Relaxed structures: KTiF2Cl2

In KTiF2Cl2, one K atom in 4 was replaced by Na, Sr or Ba. All runs used one cell of 24 atoms, in which the atoms and the lattice relaxed.

Na substituting for K in KTiF2Cl2 (P4/mmm), 1 in 4, spin-polarized, relaxed in r2SCAN:
{"group": "I4/mmm", "cell": {"a": 7.835, "c": 16.344}, "sites": [["Cl", "16m", 0.2421, 0.2421, 0.1012], ["F", "16n", 0, 0.2561, 0.2531], ["K", "2b", 0, 0, 0.5], ["K", "4c", 0, 0.5, 0], ["Na", "2a", 0, 0, 0], ["Ti", "8f", 0.25, 0.25, 0.25]]}

Na substituting for K in KTiF2Cl2 (P4/mmm), 1 in 4, spin-polarized, relaxed in PBEsol:
{"group": "I4/mmm", "cell": {"a": 7.772, "c": 16.174}, "sites": [["Cl", "16m", 0.2427, 0.2427, 0.1005], ["F", "16n", 0, 0.2501, 0.2526], ["K", "2b", 0, 0, 0.5], ["K", "4c", 0, 0.5, 0], ["Na", "2a", 0, 0, 0], ["Ti", "8f", 0.25, 0.25, 0.25]]}

Na substituting for K in KTiF2Cl2 (P4/mmm), 1 in 4, spin-polarized, relaxed in HSE06:
{"group": "I4/mmm", "cell": {"a": 7.865, "c": 16.408}, "sites": [["Cl", "16m", 0.2422, 0.2422, 0.1016], ["F", "16n", 0, 0.2563, 0.2531], ["K", "2b", 0, 0, 0.5], ["K", "4c", 0, 0.5, 0], ["Na", "2a", 0, 0, 0], ["Ti", "8f", 0.25, 0.25, 0.25]]}

Na substituting for K in KTiF2Cl2 (P4/mmm), 1 in 4, spin-polarized, relaxed in HISS:
{"group": "I4/mmm", "cell": {"a": 7.849, "c": 16.338}, "sites": [["Cl", "16m", 0.2421, 0.2421, 0.1012], ["F", "16n", 0, 0.2561, 0.2532], ["K", "2b", 0, 0, 0.5], ["K", "4c", 0, 0.5, 0], ["Na", "2a", 0, 0, 0], ["Ti", "8f", 0.25, 0.25, 0.25]]}

Sr substituting for K in KTiF2Cl2 (P4/mmm), 1 in 4, spin-polarized, relaxed in r2SCAN:
{"group": "I4/mmm", "cell": {"a": 7.863, "c": 16.478}, "sites": [["Cl", "16m", 0.2355, 0.2355, 0.0986], ["F", "16n", 0, 0.2554, 0.2558], ["K", "2b", 0, 0, 0.5], ["K", "4c", 0, 0.5, 0], ["Sr", "2a", 0, 0, 0], ["Ti", "8f", 0.25, 0.25, 0.25]]}

Sr substituting for K in KTiF2Cl2 (P4/mmm), 1 in 4, spin-polarized, relaxed in PBEsol:
{"group": "I4/mmm", "cell": {"a": 7.809, "c": 16.255}, "sites": [["Cl", "16m", 0.235, 0.235, 0.0981], ["F", "16n", 0, 0.25, 0.2556], ["K", "2b", 0, 0, 0.5], ["K", "4c", 0, 0.5, 0], ["Sr", "2a", 0, 0, 0], ["Ti", "8f", 0.25, 0.25, 0.25]]}

Sr substituting for K in KTiF2Cl2 (P4/mmm), 1 in 4, spin-polarized, relaxed in HSE06:
{"group": "I4/mmm", "cell": {"a": 7.893, "c": 16.517}, "sites": [["Cl", "16m", 0.2346, 0.2346, 0.0987], ["F", "16n", 0, 0.2558, 0.2561], ["K", "2b", 0, 0, 0.5], ["K", "4c", 0, 0.5, 0], ["Sr", "2a", 0, 0, 0], ["Ti", "8f", 0.25, 0.25, 0.25]]}

Sr substituting for K in KTiF2Cl2 (P4/mmm), 1 in 4, spin-polarized, relaxed in HISS:
{"group": "I4/mmm", "cell": {"a": 7.881, "c": 16.459}, "sites": [["Cl", "16m", 0.2341, 0.2341, 0.0984], ["F", "16n", 0, 0.2557, 0.2564], ["K", "2b", 0, 0, 0.5], ["K", "4c", 0, 0.5, 0], ["Sr", "2a", 0, 0, 0], ["Ti", "8f", 0.25, 0.25, 0.25]]}

Ba substituting for K in KTiF2Cl2 (P4/mmm), 1 in 4, spin-polarized, relaxed in PBEsol:
{"group": "I4/mmm", "cell": {"a": 7.834, "c": 16.378}, "sites": [["Ba", "2a", 0, 0, 0], ["Cl", "16m", 0.2432, 0.2432, 0.0991], ["F", "16n", 0, 0.2498, 0.2525], ["K", "2b", 0, 0, 0.5], ["K", "4c", 0, 0.5, 0], ["Ti", "8f", 0.25, 0.25, 0.25]]}

Ba substituting for K in KTiF2Cl2 (P4/mmm), 1 in 4, spin-polarized, relaxed in r2SCAN (second run):
{"group": "I4/mmm", "cell": {"a": 7.89, "c": 16.614}, "sites": [["Ba", "2a", 0, 0, 0], ["Cl", "16m", 0.2442, 0.2442, 0.0996], ["F", "16n", 0, 0.2549, 0.2522], ["K", "2b", 0, 0, 0.5], ["K", "4c", 0, 0.5, 0], ["Ti", "8f", 0.25, 0.25, 0.25]]}

Ba substituting for K in KTiF2Cl2 (P4/mmm), 1 in 4, spin-polarized, relaxed in HSE06:
{"group": "I4/mmm", "cell": {"a": 7.92, "c": 16.655}, "sites": [["Ba", "2a", 0, 0, 0], ["Cl", "16m", 0.2429, 0.2429, 0.0997], ["F", "16n", 0, 0.2555, 0.2527], ["K", "2b", 0, 0, 0.5], ["K", "4c", 0, 0.5, 0], ["Ti", "8f", 0.25, 0.25, 0.25]]}

Ba substituting for K in KTiF2Cl2 (P4/mmm), 1 in 4, spin-polarized, relaxed in HISS:
{"group": "I4/mmm", "cell": {"a": 7.908, "c": 16.595}, "sites": [["Ba", "2a", 0, 0, 0], ["Cl", "16m", 0.2427, 0.2427, 0.0994], ["F", "16n", 0, 0.2553, 0.2528], ["K", "2b", 0, 0, 0.5], ["K", "4c", 0, 0.5, 0], ["Ti", "8f", 0.25, 0.25, 0.25]]}
